Relaxed crystal structures

Li5SbO5 (C2/m), relaxed in r2SCAN+rVV10:
{"group": "C2/m", "cell": {"a": 9.911, "b": 8.768, "c": 5.084, "beta": 102.66}, "sites": [["Sb", "4g", 0, 0.1791, 0], ["O", "4i", 0.1094, 0, 0.8803], ["O", "8j", 0.1116, 0.3356, 0.8694], ["O", "8j", 0.126, 0.1723, 0.3547], ["Li", "2b", 0, 0.5, 0], ["Li", "2c", 0, 0, 0.5], ["Li", "4h", 0, 0.3005, 0.5], ["Li", "4i", 0.2595, 0, 0.2005], ["Li", "8j", 0.268, 0.3058, 0.2718]]}
